Relaxed structures: C2/c Nb2O5(111) on P41212 TeO2(110)

1 cell of Nb2O5(111) on 1 of TeO2(110), with [1-10] along [1-10]; the film is strained by +4.4% and −2.4% in the plane and −0.8% along its normal. The learned potential PET-MAD placed the film on the substrate, for up to three pairs of terminations. DFT then relaxed up to 6 Å on each side of the interface, with the rest of the substrate held and the rest of the film rigid, and the same atoms of each slab alone.

The strained slab of C2/c Nb2O5(111) alone (24 Nb and 60 O atoms), relaxed in r2SCAN+rVV10:
84
Lattice="6.7541 0 0 0 7.6001 0 0 0 33.6" pbc="T T F"
O 3.658 4.803 6.987
O 3.625 0.563 7.385
O 5.922 6.056 7.553
O 5.505 2.712 7.829
O 1.775 2.881 7.991
Nb 3.683 3.289 8.002
Nb 3.872 6.559 8.033
O 0.383 0.626 8.727
O 2.041 6.135 8.699
Nb 0.247 2.397 8.989
Nb 0.179 6.244 9.053
O 3.871 4.01 9.636
O 4.893 6.909 9.583
O 6.481 4.471 9.868
O 5.518 1.94 10.537
O 1.387 2.541 10.677
O 0.238 7.085 11.071
O 3.118 0.203 11.405
Nb 5.022 0.294 11.376
Nb 5.141 4.039 11.392
O 4.838 5.723 11.845
O 2 5.089 11.93
O 3.687 3.076 12.278
Nb 1.732 6.809 12.327
Nb 1.793 2.987 12.385
O 6.592 3.731 12.662
O 5.449 0.712 13.082
O 1.27 1.31 13.21
O 0.381 6.342 13.835
O 2.958 6.944 13.964
O 1.81 3.923 14.385
Nb 6.618 4.656 14.642
Nb 6.636 0.834 14.716
O 4.721 4.566 14.678
O 6.402 2.55 15.107
O 3.551 1.88 15.222
Nb 3.311 3.596 15.611
Nb 3.334 7.371 15.683
O 5.234 7.464 15.653
O 1.389 0.508 15.942
O 0.246 5.089 16.361
O 2.821 5.687 16.49
O 1.932 3.119 17.115
O 4.51 3.721 17.244
O 3.361 0.7 17.665
Nb 1.415 1.433 17.922
O 6.272 1.343 17.958
Nb 1.433 5.211 17.995
O 1.198 6.927 18.387
O 5.102 6.257 18.501
Nb 4.862 0.372 18.89
O 0.031 4.241 18.933
Nb 4.885 4.148 18.962
O 2.94 4.885 19.221
O 1.797 1.866 19.641
O 4.372 2.464 19.77
O 3.483 7.496 20.394
O 6.061 0.498 20.523
O 4.912 5.077 20.945
Nb 2.954 5.816 21.222
Nb 3.015 2 21.279
O 1.063 5.729 21.329
O 2.756 3.716 21.683
O 6.657 3.085 21.756
Nb 6.483 0.913 22.226
O 1.631 1.009 22.204
Nb 6.359 4.768 22.209
O 4.513 1.724 22.542
O 3.358 6.26 22.933
O 5.972 6.873 23.069
O 5.025 4.332 23.755
O 6.619 1.899 24.029
O 0.882 4.837 23.955
Nb 4.569 2.564 24.561
Nb 4.497 6.419 24.612
O 4.349 0.582 24.883
O 2.705 2.675 24.926
Nb 0.874 2.238 25.587
Nb 1.062 5.527 25.595
O 2.964 5.946 25.627
O 6.002 6.126 25.785
O 5.583 2.732 26.064
O 1.127 0.64 26.256
O 1.079 4.001 26.608

The interface (24 Nb, 108 O and 24 Te atoms), relaxed in r2SCAN+rVV10:
156
Lattice="6.7541 0 0 0 7.6001 0 0 0 56" pbc="T T F"
O 4.801 0.999 7.232
Te 0.072 0.448 7.695
Te 3.284 1.982 7.699
O 2.216 0.449 7.964
O 0.128 1.951 8.808
O 6.411 6.646 8.833
O 3.731 2.397 9.51
O 2.911 5.323 9.573
O 5.436 4.394 10.318
O 1.33 3.455 10.66
Te 3.365 4.003 10.736
Te 6.615 5.776 10.829
Te 0.114 2.041 10.935
Te 3.362 7.571 11.025
O 1.271 0.549 11.103
O 5.359 7.1 11.386
O 3.705 1.386 12.249
O 2.868 6.176 12.234
O 6.356 5.154 12.868
O 0.426 2.323 13.009
O 4.713 3.311 13.875
O 2.041 4.289 13.875
Te 0 3.8 14.128
Te 3.531 1.9 14.282
Te 3.223 5.7 14.282
Te 0 0 14.437
O 4.713 0.489 14.69
O 2.041 7.111 14.69
O 0.407 1.411 15.618
O 6.347 6.189 15.618
O 3.784 2.389 16.324
O 2.97 5.211 16.324
O 1.336 3.311 17.252
O 5.418 4.289 17.252
Te 3.377 3.8 17.505
Te 0.154 1.9 17.66
Te 6.6 5.7 17.66
Te 3.377 0 17.814
O 1.336 0.489 18.067
O 5.418 7.111 18.067
O 3.784 1.411 18.995
O 2.97 6.189 18.995
O 0.407 2.389 19.701
O 6.347 5.211 19.701
O 4.713 3.311 20.629
O 2.041 4.289 20.629
Te 0 3.8 20.882
Te 3.531 1.9 21.037
Te 3.223 5.7 21.037
Te 0 0 21.191
O 4.713 0.489 21.444
O 2.041 7.111 21.444
O 6.273 6.187 22.349
O 0.411 1.396 22.395
O 3.888 2.36 23.081
O 3.073 5.143 23.087
O 1.437 3.245 24.079
O 5.589 4.226 24.168
Te 3.473 3.745 24.304
Te 0.001 5.721 24.356
Te 0.198 1.875 24.464
Te 3.466 0.117 24.578
O 1.414 0.476 24.852
O 5.517 6.999 24.976
O 3.881 1.443 25.747
O 3.06 6.24 25.856
O 0.567 5.326 26.373
O 0.203 2.473 26.541
O 4.874 4.479 27.058
Te 6.705 4.021 27.522
Te 4.026 6.178 27.529
O 2.763 4.998 28.34
O 5.325 6.009 29.522
O 2.66 7.189 29.492
O 4.295 1.73 30.068
O 0.471 1.283 30.193
O 2.155 3.336 30.303
Nb 2.471 5.119 30.287
Nb 2.446 1.186 30.388
O 6.026 3.792 30.884
O 0.94 5.845 31.113
Nb 5.805 2.024 31.182
Nb 5.786 5.842 31.237
O 3.831 5.162 31.59
O 5.275 7.559 32.048
O 2.64 0.592 32.064
O 4.392 2.53 32.768
O 0.24 1.896 32.875
O 5.85 4.947 33.278
Nb 3.949 0.437 33.638
Nb 3.928 4.193 33.576
O 2.01 4.29 33.562
O 3.697 6.315 34.01
O 0.854 6.96 34.133
Nb 0.609 5.237 34.515
O 2.542 1.382 34.585
Nb 0.636 1.466 34.583
O 5.448 0.725 34.857
O 4.304 3.744 35.277
O 0.125 3.145 35.406
O 5.99 5.714 36.03
O 1.814 5.112 36.159
O 0.665 0.533 36.58
Nb 5.474 7.4 36.837
Nb 5.492 3.622 36.911
O 3.577 7.49 36.873
O 5.257 1.905 37.303
O 2.406 2.576 37.417
Nb 2.166 0.86 37.806
O 4.089 4.591 37.849
Nb 2.189 4.685 37.878
O 0.245 3.948 38.137
O 5.855 6.967 38.557
O 1.677 6.368 38.685
O 0.787 1.337 39.31
O 3.365 0.735 39.439
O 2.216 3.756 39.86
Nb 0.271 3.023 40.117
O 5.128 3.113 40.153
Nb 0.289 6.845 40.19
O 0.054 5.129 40.582
O 3.957 5.799 40.696
O 5.641 0.215 41.128
Nb 3.717 4.083 41.086
Nb 3.74 0.308 41.158
O 1.796 7.171 41.416
O 0.652 2.59 41.836
O 3.228 1.991 41.965
O 2.338 4.56 42.59
O 4.916 3.958 42.718
O 3.768 6.979 43.14
Nb 1.809 6.239 43.417
Nb 1.871 2.456 43.474
O 6.672 6.327 43.524
O 1.612 0.74 43.878
O 5.512 1.37 43.951
O 0.486 3.447 44.399
Nb 5.339 3.543 44.421
Nb 5.215 7.288 44.404
O 3.368 2.732 44.737
O 2.213 5.796 45.128
O 4.827 5.183 45.264
O 3.881 0.123 45.95
O 5.474 2.556 46.224
O 6.492 7.219 46.15
Nb 3.424 1.892 46.757
Nb 3.353 5.637 46.807
O 1.56 1.781 47.121
O 3.205 3.874 47.078
Nb 6.484 2.218 47.782
O 1.82 6.109 47.822
Nb 6.671 6.528 47.79
O 4.857 5.93 47.981
O 4.439 1.724 48.259
O 6.737 3.816 48.451
O 6.688 0.455 48.803
